Relaxed structures from a DFT study of an N vacancy near the interface of Al2O3 on Al0.25Ga0.75N(0001)

They can include metastable forms and reference structures, such as a clean host or a free molecule. Learned potentials proposed many of the starting structures, and made any amorphous part.

A periodic cell (Al71Ga56H4N74O79, charge +3), relaxed in r2SCAN:
284
Lattice="11.4785 0 0 -0.4415 11.47 0 -0.3357 -0.4538 23.5157" pbc="T T T"
N 3.485 0.892 0.029
N 5.571 3.18 0.04
N 2.519 4 0.127
N 7.837 5.495 0.07
N 0.796 10.093 0.07
N 0.352 1.684 0.209
N 8.717 2.403 0.159
N 10.948 4.792 0.158
N 4.708 6.292 0.204
N 6.915 8.601 0.191
N 6.529 0.168 0.33
N 1.73 7.079 0.283
N 10.04 7.843 0.326
N 3.942 9.335 0.267
N 9.11 10.929 0.327
Al 5.169 1.459 0.735
Ga 2.175 2.18 0.733
Ga 7.343 3.719 0.694
Ga 10.469 2.997 0.767
Ga 4.315 4.466 0.767
Ga 1.224 5.257 0.826
Ga 9.563 6.006 0.823
Ga 6.534 6.769 0.779
Al 3.482 7.575 0.846
Ga 2.558 10.626 0.767
Ga 10.951 11.339 0.807
Al 8.278 0.72 0.886
Ga 0.352 8.351 0.852
Ga 8.665 9.097 0.894
Al 5.662 9.84 0.869
N 5.168 1.387 2.692
N 2.15 2.162 2.719
N 10.511 2.961 2.72
N 7.392 3.718 2.699
N 4.313 4.481 2.736
N 6.521 6.788 2.738
N 3.395 7.549 2.737
N 2.549 10.664 2.738
N 8.238 0.676 2.771
N 1.237 5.296 2.776
N 9.608 6.005 2.775
N 0.392 8.296 2.797
N 8.726 9.082 2.815
N 5.66 9.886 2.762
N 10.946 11.364 2.754
Al 6.503 0.175 3.343
Al 3.441 0.924 3.34
Ga 5.636 3.187 3.322
Ga 2.545 3.971 3.341
Ga 4.751 6.277 3.345
Ga 3.866 9.351 3.336
Ga 0.358 1.687 3.351
Ga 8.733 2.468 3.352
Ga 10.946 4.737 3.383
Ga 7.829 5.494 3.356
Al 1.68 7.038 3.377
Ga 10.068 7.798 3.377
Ga 6.956 8.566 3.394
Ga 0.801 10.103 3.388
Ga 9.164 10.879 3.383
N 6.526 0.162 5.266
N 3.412 0.882 5.292
N 0.31 1.705 5.323
N 8.789 2.463 5.321
N 5.648 3.198 5.31
N 2.545 3.967 5.308
N 7.816 5.523 5.32
N 4.799 6.297 5.316
N 1.668 7.02 5.283
N 10.04 7.818 5.337
N 3.842 9.362 5.298
N 0.825 10.107 5.345
N 9.182 10.818 5.346
N 10.93 4.687 5.354
N 7 8.535 5.355
Ga 8.313 0.665 5.901
Ga 5.191 1.415 5.884
Ga 2.083 2.191 5.91
Ga 7.431 3.719 5.909
Ga 4.317 4.5 5.878
Ga 1.219 5.245 5.946
Ga 9.61 6.009 5.915
Al 6.537 6.782 5.902
Ga 3.431 7.557 5.907
Ga 0.347 8.307 5.929
Al 8.744 9.065 5.919
Ga 5.639 9.825 5.879
Al 2.549 10.592 5.894
Ga -0.084 -0.102 5.954
Al 10.506 2.942 5.951
N 4.268 4.481 7.841
N 6.544 6.767 7.801
N 8.77 9.072 7.826
N 5.596 9.814 7.837
N 2.572 10.569 7.824
N -0.037 -0.073 7.929
N 8.325 0.683 7.872
N 2.058 2.213 7.939
N 10.504 2.878 7.88
N 7.453 3.672 7.888
N 1.257 5.204 7.939
N 9.627 5.987 7.87
N 3.438 7.599 7.876
N 0.357 8.293 7.89
N 5.178 1.419 7.954
Ga 3.361 0.889 8.301
Ga 6.581 0.092 8.394
Ga 5.647 3.273 8.388
Ga 4.767 6.288 8.41
Ga 6.989 8.569 8.42
Al 0.329 1.663 8.549
Al 8.761 2.421 8.477
Al 2.572 3.96 8.479
Ga 10.914 4.697 8.503
Ga 7.86 5.499 8.471
Ga 1.683 7.032 8.501
Ga 10.071 7.765 8.503
Al 3.871 9.344 8.456
Ga 0.804 10.06 8.537
Ga 9.221 10.848 8.491
N 4.779 6.247 10.342
N 6.523 0.099 10.374
N 8.771 2.428 10.386
N 5.585 3.236 10.41
N 2.658 3.952 10.404
N 7.822 5.486 10.434
N 6.966 8.643 10.361
N 3.87 9.409 10.362
N 9.239 10.85 10.447
O 3.396 0.859 10.518
Ga 5.243 1.417 10.509
N 0.333 1.653 10.52
N 10.884 4.661 10.483
N 1.706 7.012 10.487
N 10.083 7.727 10.459
N 0.883 10.033 10.511
Ga 1.224 5.199 10.899
Ga 7.412 3.685 10.957
Al 4.366 4.55 10.992
Ga 6.526 6.827 10.952
Ga 3.503 7.576 10.961
Ga 8.769 9.07 11.002
Al 5.63 9.833 10.957
Ga 8.317 0.628 11.075
Ga 2.041 2.283 11.138
Al 10.463 2.909 11.065
Al 2.568 10.537 11.146
Ga 9.561 5.978 11.177
Ga 0.35 8.229 11.167
Ga -0.487 11.251 11.197
H 8.212 0.596 12.601
O 1.111 5.012 12.733
O 6.631 7.271 12.725
O 5.403 9.873 12.694
O 7.243 3.364 12.81
O 4.696 4.725 12.771
O 3.894 7.498 12.768
O 9.087 8.927 12.823
O 10.384 2.981 12.899
O 2.652 10.839 12.912
O 1.928 2.46 12.992
O 9.065 6.057 13.031
O -0.214 10.702 12.984
O 0.235 7.855 13.075
Al 8.19 7.607 13.559
Al 0.457 3.622 13.71
Al 5.378 8.267 13.684
Al 8.736 2.875 13.777
Al 5.747 3.681 13.841
Al 3.945 6.072 13.799
Al 0.807 6.365 13.841
Al 4.243 10.709 13.77
Al 10.583 9.19 13.97
Al 1.121 11.175 14.215
O 5.435 0.613 14.595
O 8.616 1.294 14.591
Al 2.732 2.451 14.606
O -0.3 5.184 14.704
O 2.393 6.174 14.662
O 6.979 8.53 14.725
Al 9.342 5.685 14.827
O 4.166 3.553 14.873
O 5.106 6.737 14.905
O 4.345 9.344 14.862
O 0.358 0.828 15.012
O 9.649 7.571 14.989
O 2.949 0.756 15.124
O 9.015 3.949 15.092
O 0.719 9.666 15.129
O 9.434 10.204 15.099
Al 10.1 0.462 15.239
O 6.678 2.998 15.177
O 1.273 3.186 15.305
Al 6.964 1.115 15.382
O 7.514 5.854 15.501
Al 7.956 9.568 15.816
Al 6.506 7.24 16.021
Al 4.416 0.801 16.332
Al 7.511 4.19 16.262
O 7.158 11.024 16.326
Al 2.377 6.441 16.429
Al -0.191 4.968 16.531
Al 0.538 1.909 16.561
Al 4.055 9.083 16.554
O 10.264 1.34 16.738
Al 4.375 3.938 16.666
O 2.542 8.179 16.684
O 9.698 5.761 16.833
O 0.712 6.389 16.814
Al 0.971 9.123 16.788
Al 9.628 7.55 16.93
O 6.067 1.335 16.967
O 7.96 8.196 16.953
O 3.757 2.342 17.116
O 5.303 7.957 17.21
O 5.944 4.495 17.295
O 3.234 5.172 17.287
O 10.767 8.857 17.316
O 3.933 10.709 17.264
O -0.109 3.456 17.412
O 8.502 3.77 17.707
Al 7.093 0.298 17.884
Al 9.536 2.393 17.928
O 1.47 1.325 17.988
O 1.551 9.822 18.37
O 8.434 1.111 18.591
Al 9.054 5.316 18.624
Al 3.269 2.269 18.838
O 9.698 7.166 18.876
Al 5.055 7.611 18.946
Al 10.255 9.25 19.011
Al 1.504 -0.068 19.113
O 5.868 10.728 19.067
O 2.093 3.62 19.196
Al 5.875 4.591 19.15
O 3.729 8.761 19.239
O 8.648 10.06 19.19
Al 4.056 10.596 19.219
O -0.656 10.963 19.208
Al 0.272 3.392 19.297
O 10.701 4.903 19.339
Al 2.903 5.254 19.276
O 4.62 5.952 19.32
O 1.672 6.593 19.337
O 10.516 2.117 19.401
Al 9.805 0.42 19.542
O 3.379 0.552 19.451
O 4.772 3.207 19.519
Al 1.937 8.395 19.538
O 7.527 5.163 19.613
Al -0.189 6.609 19.704
Al 7.08 9.643 19.73
O 6.487 8.04 19.799
O 0.109 8.449 19.964
O 1.575 -0.332 21.026
O 6.71 2.027 21.21
O 0.516 3.545 21.193
O 3.015 5.055 21.182
O 3.964 10.549 21.188
O 9.279 0.556 21.272
O 3.383 2.217 21.421
Al 5.211 2.852 21.442
O 5.774 4.69 21.39
O 10.771 6.257 21.436
O 2.042 8.598 21.353
O 8.944 3.784 21.47
Al 7.585 5.062 21.546
O 7.211 9.707 21.498
Al 3.165 0.388 21.569
O 7.997 6.861 21.617
O 4.809 7.577 21.596
O 9.999 9.206 21.61
Al 0.464 9.531 21.64
Al 8.323 2.056 21.778
Al 2.211 3.565 21.76
Al 10.589 4.454 21.794
Al 6.61 8.015 21.757
Al 4.448 5.831 21.853
Al 3.661 8.94 21.918
Al 9.611 7.464 22.015
Al 8.733 10.418 22.021
H 0.012 1.208 22.702
H 6.224 -0.307 22.819
H 1.366 6.641 22.777

A periodic cell (Al71Ga56H4N74O79, charge +1), relaxed in r2SCAN:
284
Lattice="11.4785 0 0 -0.4415 11.47 0 -0.3357 -0.4538 23.5157" pbc="T T T"
N 3.486 0.893 0.02
N 5.571 3.182 0.035
N 2.519 4.004 0.115
N 10.949 4.792 0.149
N 7.84 5.497 0.067
N 0.796 10.094 0.068
N 0.352 1.685 0.206
N 8.72 2.404 0.155
N 4.705 6.295 0.211
N 6.916 8.6 0.187
N 6.531 0.169 0.32
N 1.731 7.083 0.284
N 10.039 7.844 0.323
N 3.943 9.334 0.26
N 9.111 10.93 0.324
Al 5.17 1.461 0.733
Ga 2.176 2.184 0.731
Ga 7.343 3.722 0.696
Ga 10.47 2.999 0.771
Ga 4.314 4.467 0.77
Ga 1.225 5.258 0.825
Ga 9.563 6.006 0.824
Ga 6.535 6.77 0.786
Ga 2.561 10.628 0.768
Ga 10.952 11.341 0.814
Al 8.279 0.722 0.885
Al 3.482 7.58 0.856
Ga 0.35 8.355 0.859
Ga 8.664 9.098 0.899
Al 5.661 9.841 0.867
N 5.168 1.395 2.677
N 2.151 2.17 2.707
N 10.512 2.968 2.719
N 7.394 3.727 2.692
N 4.312 4.49 2.73
N 6.52 6.799 2.74
N 3.395 7.561 2.742
N 2.549 10.67 2.73
N 8.238 0.684 2.763
N 1.24 5.304 2.772
N 9.609 6.014 2.773
N 0.392 8.306 2.799
N 8.723 9.092 2.816
N 5.658 9.894 2.754
N 10.946 11.371 2.757
Al 6.501 0.185 3.346
Al 3.442 0.932 3.343
Ga 5.635 3.194 3.326
Ga 0.364 1.696 3.362
Ga 8.73 2.474 3.363
Ga 2.548 3.975 3.354
Ga 10.948 4.746 3.389
Ga 7.828 5.502 3.365
Ga 4.75 6.283 3.358
Al 1.682 7.046 3.386
Ga 10.066 7.809 3.388
Ga 6.95 8.581 3.41
Ga 3.868 9.365 3.357
Ga 0.806 10.115 3.403
Ga 9.16 10.892 3.398
N 6.524 0.178 5.248
N 3.408 0.893 5.266
N 0.318 1.718 5.323
N 8.787 2.474 5.321
N 5.648 3.211 5.286
N 2.548 3.972 5.31
N 10.932 4.702 5.349
N 7.814 5.542 5.319
N 4.798 6.311 5.318
N 1.67 7.034 5.285
N 10.039 7.836 5.339
N 3.844 9.386 5.312
N 6.992 8.561 5.364
N 0.83 10.123 5.353
N 9.175 10.836 5.352
Ga 8.289 0.678 5.933
Ga 5.183 1.428 5.905
Ga 2.101 2.188 5.947
Ga 7.419 3.73 5.923
Ga 4.327 4.503 5.9
Ga 9.61 6.023 5.923
Al 6.534 6.804 5.914
Ga 3.435 7.578 5.924
Ga 0.35 8.323 5.942
Al 8.739 9.082 5.935
Ga 5.639 9.869 5.926
Al 2.555 10.627 5.93
Ga -0.087 -0.087 5.966
Al 10.509 2.954 5.953
Ga 1.227 5.253 5.956
N 4.281 4.487 7.844
N 6.543 6.803 7.804
N 8.765 9.091 7.832
N 2.576 10.607 7.845
N -0.048 -0.058 7.929
N 8.295 0.704 7.892
N 5.164 1.44 7.866
N 2.072 2.217 7.947
N 10.514 2.896 7.866
N 7.45 3.693 7.876
N 1.264 5.219 7.938
N 9.631 6.007 7.868
N 3.444 7.622 7.882
N 0.359 8.31 7.894
N 5.597 9.88 7.878
Ga 4.77 6.291 8.418
Ga 6.974 8.615 8.442
Ga 6.511 0.204 8.531
Ga 3.413 0.921 8.467
Al 8.761 2.446 8.466
Ga 5.641 3.223 8.463
Al 2.585 3.964 8.482
Ga 10.918 4.712 8.505
Ga 7.852 5.518 8.466
Ga 1.69 7.049 8.511
Ga 10.069 7.787 8.511
Al 3.872 9.377 8.477
Ga 0.811 10.086 8.545
Ga 9.201 10.877 8.5
Al 0.338 1.678 8.551
N 4.777 6.272 10.344
N 8.794 2.467 10.351
N 5.628 3.269 10.379
N 2.667 3.956 10.399
N 7.839 5.541 10.418
N 6.952 8.688 10.379
N 3.867 9.436 10.379
N 9.233 10.867 10.45
N 6.483 0.221 10.478
O 3.286 0.843 10.474
N 0.322 1.667 10.508
N 10.895 4.682 10.479
N 1.712 7.023 10.492
N 10.082 7.752 10.463
N 0.867 10.034 10.515
Ga 7.424 3.727 10.912
Ga 1.247 5.196 10.89
Ga 6.52 6.857 10.95
Al 10.467 2.92 11.05
Al 4.402 4.543 10.974
Ga 3.513 7.601 10.969
Ga 8.76 9.094 11.006
Al 5.626 9.922 10.974
Ga 8.31 0.675 11.057
Ga 2.071 2.252 11.107
Al 2.555 10.587 11.128
Ga -0.052 -0.202 11.193
Ga 9.567 5.998 11.168
Ga 0.353 8.241 11.164
Ga 5.358 1.595 11.439
H 8.385 0.71 12.592
O 1.111 4.996 12.723
O 6.62 7.285 12.731
O 5.394 9.882 12.717
O 7.324 3.379 12.754
O 4.696 4.694 12.756
O 3.901 7.476 12.774
O 9.077 8.93 12.832
O 10.388 2.971 12.888
O 2.611 10.811 12.918
O 1.855 2.423 12.969
O 9.067 6.075 13.025
O -0.234 10.687 12.988
O 0.234 7.839 13.076
Al 5.627 3.305 13.609
Al 8.176 7.607 13.555
Al 8.731 2.841 13.741
Al 0.459 3.593 13.677
Al 5.353 8.274 13.684
Al 4 6.024 13.779
Al 0.826 6.346 13.825
Al 4.216 10.728 13.767
Al 10.575 9.171 13.965
Al 1.121 11.136 14.203
Al 2.702 2.389 14.546
O 8.624 1.279 14.628
O 2.42 6.146 14.638
O -0.303 5.173 14.688
O 6.972 8.535 14.738
O 5.438 0.497 14.752
O 4.113 3.464 14.835
Al 9.336 5.668 14.805
O 4.299 9.332 14.848
O 5.096 6.75 14.924
O 0.363 0.786 15.033
O 9.65 7.561 14.995
O 2.939 0.716 15.124
O 6.633 2.929 15.082
O 8.99 3.934 15.057
O 0.719 9.63 15.129
O 9.436 10.185 15.119
Al 10.104 0.443 15.252
O 1.258 3.152 15.289
Al 6.971 1.102 15.417
O 7.533 5.86 15.525
Al 7.952 9.56 15.83
Al 6.503 7.231 16.01
Al 7.466 4.148 16.166
Al 4.436 0.775 16.338
Al 2.406 6.419 16.393
O 7.177 11.013 16.376
Al -0.17 4.953 16.5
Al 4.06 9.073 16.538
Al 0.546 1.894 16.553
Al 4.353 3.889 16.588
O 2.557 8.154 16.7
O 10.274 1.323 16.755
O 9.725 5.744 16.835
O 0.741 6.369 16.792
Al 0.979 9.088 16.781
Al 9.627 7.534 16.91
O 6.09 1.353 17.018
O 7.967 8.191 16.967
O 3.766 2.308 17.13
O 5.92 4.446 17.234
O 5.314 7.964 17.215
O 3.236 5.136 17.264
O 10.778 8.828 17.318
O 3.944 10.687 17.291
O -0.098 3.453 17.409
O 8.478 3.749 17.652
Al 7.098 0.296 17.914
Al 9.525 2.387 17.919
O 1.468 1.317 17.999
O 1.553 9.803 18.369
O 8.439 1.109 18.619
Al 9.045 5.289 18.58
Al 3.282 2.257 18.84
O 9.693 7.152 18.876
Al 5.058 7.599 18.939
Al 10.256 9.23 19.002
Al 1.509 -0.084 19.107
Al 5.876 4.563 19.071
O 5.873 10.718 19.091
O 2.102 3.608 19.199
Al 2.911 5.242 19.249
O 8.656 10.049 19.196
Al 4.059 10.578 19.218
O -0.652 10.946 19.206
Al 0.275 3.384 19.281
O 10.683 4.883 19.346
O 4.632 5.932 19.285
O 1.666 6.573 19.333
O 3.73 8.739 19.263
O 10.517 2.115 19.396
Al 9.818 0.415 19.542
O 3.382 0.538 19.459
O 4.787 3.196 19.526
Al 1.935 8.375 19.535
O 7.515 5.136 19.584
Al -0.202 6.592 19.695
Al 7.088 9.624 19.727
O 6.486 8.026 19.802
O 0.107 8.433 19.963
O 1.575 -0.343 21.025
O 6.711 2.016 21.214
O 0.518 3.541 21.186
O 3.025 5.053 21.17
O 3.964 10.538 21.191
O 9.289 0.55 21.274
O 3.385 2.214 21.414
Al 5.218 2.858 21.437
O 5.775 4.689 21.413
O 10.772 6.251 21.435
O 2.037 8.584 21.353
O 8.939 3.778 21.463
Al 7.578 5.054 21.53
O 7.22 9.693 21.496
Al 3.167 0.383 21.562
O 7.999 6.85 21.606
O 4.809 7.563 21.595
O 10.002 9.198 21.611
Al 0.464 9.522 21.64
Al 2.215 3.565 21.747
Al 8.326 2.049 21.777
Al 10.587 4.448 21.781
Al 6.611 8.004 21.757
Al 4.45 5.821 21.863
Al 3.659 8.928 21.912
Al 9.611 7.456 22.013
Al 8.738 10.411 22.02
H 0.008 1.207 22.7
H 6.225 -0.307 22.81
H 1.368 6.649 22.779

A periodic cell (Al71Ga56H4N74O79, charge +2, net moment 1 μB), relaxed in r2SCAN:
284
Lattice="11.4785 0 0 -0.4415 11.47 0 -0.3357 -0.4538 23.5157" pbc="T T T"
N 3.486 0.894 0.025
N 5.572 3.183 0.036
N 2.52 4.004 0.122
N 7.84 5.497 0.069
N 0.797 10.094 0.07
N 0.352 1.686 0.209
N 8.72 2.405 0.157
N 10.95 4.793 0.157
N 4.708 6.295 0.208
N 6.917 8.601 0.19
N 6.532 0.17 0.325
N 1.732 7.082 0.287
N 10.041 7.845 0.327
N 3.944 9.336 0.264
N 9.113 10.931 0.327
Al 5.171 1.461 0.734
Ga 2.176 2.183 0.733
Ga 7.345 3.722 0.696
Ga 10.471 2.999 0.773
Ga 4.316 4.468 0.77
Ga 1.226 5.259 0.83
Ga 9.564 6.008 0.827
Ga 6.536 6.771 0.785
Ga 2.561 10.628 0.769
Ga 10.953 11.341 0.814
Al 8.28 0.723 0.886
Al 3.483 7.579 0.854
Ga 0.353 8.354 0.859
Ga 8.666 9.099 0.899
Al 5.662 9.841 0.869
N 5.169 1.392 2.682
N 2.151 2.167 2.712
N 10.513 2.964 2.722
N 7.395 3.723 2.695
N 4.313 4.487 2.732
N 6.522 6.794 2.742
N 3.397 7.556 2.742
N 2.55 10.666 2.733
N 8.239 0.681 2.767
N 1.24 5.3 2.778
N 9.609 6.01 2.777
N 0.393 8.302 2.801
N 8.725 9.088 2.818
N 5.659 9.889 2.758
N 10.947 11.368 2.758
Al 6.503 0.18 3.343
Al 3.442 0.929 3.34
Ga 5.637 3.192 3.323
Ga 3.868 9.36 3.35
Ga 0.363 1.692 3.361
Ga 8.732 2.472 3.361
Ga 2.548 3.972 3.352
Ga 10.948 4.742 3.389
Ga 7.829 5.498 3.364
Ga 4.751 6.28 3.355
Al 1.683 7.042 3.384
Ga 10.068 7.804 3.386
Ga 6.953 8.574 3.405
Ga 0.806 10.11 3.399
Ga 9.163 10.887 3.394
N 6.527 0.169 5.251
N 3.408 0.887 5.271
N 0.316 1.712 5.327
N 8.787 2.468 5.325
N 5.649 3.206 5.292
N 2.548 3.968 5.313
N 7.815 5.531 5.323
N 4.799 6.303 5.32
N 1.67 7.026 5.287
N 10.04 7.827 5.341
N 3.843 9.375 5.309
N 10.932 4.694 5.355
N 6.996 8.548 5.362
N 0.829 10.116 5.352
N 9.178 10.828 5.352
Ga 8.297 0.671 5.921
Ga 5.186 1.421 5.888
Ga 2.097 2.185 5.935
Ga 7.422 3.722 5.922
Ga 4.325 4.498 5.894
Ga 9.61 6.015 5.922
Al 6.536 6.793 5.911
Ga 3.435 7.568 5.918
Ga 0.35 8.315 5.937
Al 8.742 9.074 5.928
Ga 5.64 9.851 5.905
Al 2.554 10.614 5.916
Ga -0.085 -0.094 5.962
Al 10.508 2.947 5.955
Ga 1.225 5.247 5.953
N 4.279 4.478 7.849
N 6.544 6.786 7.806
N 8.768 9.081 7.83
N 2.576 10.593 7.84
N -0.044 -0.066 7.93
N 8.304 0.693 7.887
N 5.172 1.429 7.867
N 2.071 2.211 7.949
N 10.509 2.885 7.877
N 7.446 3.679 7.89
N 1.262 5.21 7.941
N 9.628 5.995 7.873
N 3.443 7.609 7.881
N 0.359 8.302 7.894
N 5.597 9.853 7.861
Ga 3.407 0.909 8.408
Ga 5.637 3.22 8.435
Ga 4.77 6.285 8.414
Ga 6.981 8.595 8.429
Ga 6.527 0.165 8.466
Al 0.337 1.669 8.55
Al 8.759 2.431 8.474
Al 2.581 3.96 8.481
Ga 10.916 4.703 8.505
Ga 7.853 5.505 8.47
Ga 1.688 7.04 8.506
Ga 10.07 7.776 8.507
Al 3.873 9.361 8.465
Ga 0.81 10.075 8.538
Ga 9.207 10.864 8.494
N 4.779 6.258 10.345
N 6.497 0.161 10.421
N 8.782 2.446 10.374
N 5.602 3.242 10.397
N 2.663 3.955 10.405
N 7.829 5.509 10.431
N 6.961 8.665 10.37
N 3.87 9.421 10.37
N 9.236 10.858 10.448
O 3.359 0.855 10.487
N 0.331 1.659 10.515
N 10.89 4.671 10.483
N 1.71 7.017 10.491
N 10.083 7.738 10.462
N 0.877 10.035 10.512
Ga 7.414 3.701 10.932
Ga 1.236 5.198 10.894
Al 4.384 4.546 10.982
Ga 6.524 6.843 10.951
Ga 3.509 7.589 10.962
Ga 8.767 9.081 11.003
Al 5.63 9.876 10.96
Ga 8.312 0.646 11.065
Ga 5.279 1.48 11.109
Ga 2.06 2.265 11.119
Al 10.467 2.913 11.057
Al 2.564 10.563 11.131
Ga -0.049 -0.211 11.193
Ga 9.564 5.987 11.172
Ga 0.353 8.236 11.164
H 8.29 0.644 12.598
O 1.113 5.006 12.729
O 6.627 7.281 12.729
O 5.403 9.884 12.702
O 7.269 3.356 12.786
O 4.7 4.715 12.768
O 3.9 7.497 12.77
O 9.085 8.93 12.828
O 10.386 2.977 12.894
O 2.632 10.829 12.911
O 1.894 2.443 12.98
O 9.066 6.066 13.03
O -0.223 10.697 12.986
O 0.236 7.849 13.075
Al 8.185 7.609 13.556
Al 0.461 3.609 13.693
Al 5.371 8.28 13.683
Al 8.737 2.862 13.76
Al 5.698 3.53 13.754
Al 3.973 6.063 13.788
Al 0.818 6.358 13.833
Al 4.233 10.729 13.762
Al 10.581 9.182 13.966
Al 1.123 11.157 14.206
O 8.622 1.293 14.611
Al 2.719 2.419 14.574
O 2.409 6.163 14.648
O 5.439 0.575 14.666
O -0.298 5.18 14.698
O 6.979 8.538 14.73
Al 9.343 5.682 14.818
O 4.148 3.504 14.854
O 5.102 6.753 14.915
O 4.33 9.352 14.854
O 0.365 0.811 15.021
O 9.652 7.57 14.992
O 2.949 0.736 15.121
O 6.66 2.976 15.146
O 9.002 3.948 15.074
O 0.721 9.65 15.128
O 9.438 10.2 15.108
Al 10.107 0.457 15.244
O 1.272 3.172 15.296
Al 6.973 1.113 15.403
O 7.526 5.865 15.518
Al 7.958 9.569 15.822
Al 6.507 7.243 16.017
Al 7.495 4.18 16.225
Al 4.43 0.793 16.331
O 7.168 11.023 16.349
Al 2.396 6.435 16.41
Al -0.177 4.967 16.518
Al 4.061 9.085 16.544
Al 0.546 1.906 16.557
Al 4.369 3.916 16.634
O 10.273 1.337 16.744
O 2.555 8.172 16.687
O 9.715 5.757 16.834
O 0.731 6.386 16.8
Al 0.977 9.107 16.783
Al 9.629 7.547 16.921
O 6.081 1.346 16.993
O 7.966 8.201 16.96
O 3.764 2.327 17.123
O 5.311 7.967 17.213
O 5.936 4.475 17.272
O 3.239 5.158 17.273
O 10.775 8.847 17.317
O 3.943 10.704 17.276
O -0.099 3.458 17.409
O 8.497 3.765 17.683
Al 7.099 0.299 17.9
Al 9.536 2.394 17.924
O 1.473 1.324 17.993
O 1.554 9.814 18.368
O 8.441 1.114 18.602
Al 9.054 5.308 18.605
Al 3.276 2.265 18.84
O 9.698 7.163 18.876
Al 5.058 7.61 18.943
Al 10.258 9.244 19.007
Al 1.509 -0.074 19.109
Al 5.877 4.583 19.12
O 5.873 10.726 19.08
O 2.099 3.618 19.195
O 3.731 8.754 19.25
O 8.654 10.058 19.192
Al 4.061 10.591 19.219
O -0.652 10.958 19.205
Al 0.276 3.393 19.29
O 10.697 4.899 19.339
Al 2.909 5.251 19.265
O 4.626 5.947 19.302
O 1.672 6.587 19.334
O 10.521 2.119 19.398
Al 9.814 0.421 19.543
O 3.383 0.547 19.454
O 4.78 3.204 19.523
Al 1.939 8.389 19.537
O 7.525 5.154 19.601
Al -0.193 6.605 19.701
Al 7.087 9.635 19.729
O 6.489 8.035 19.8
O 0.11 8.444 19.963
O 1.577 -0.336 21.025
O 6.714 2.027 21.21
O 0.52 3.548 21.189
O 3.022 5.056 21.177
O 3.966 10.546 21.189
O 9.286 0.555 21.273
O 3.384 2.217 21.417
Al 5.216 2.857 21.441
O 5.777 4.694 21.397
O 10.773 6.256 21.436
O 2.042 8.593 21.353
O 8.946 3.784 21.467
Al 7.585 5.061 21.54
O 7.218 9.702 21.498
Al 3.167 0.387 21.568
O 8 6.859 21.613
O 4.811 7.573 21.595
O 10.003 9.204 21.61
Al 0.466 9.529 21.642
Al 8.327 2.055 21.779
Al 2.214 3.567 21.756
Al 10.591 4.453 21.794
Al 6.612 8.012 21.759
Al 4.451 5.829 21.86
Al 3.662 8.936 21.916
Al 9.613 7.463 22.017
Al 8.738 10.417 22.022
H 0.009 1.208 22.703
H 6.227 -0.307 22.814
H 1.369 6.645 22.781
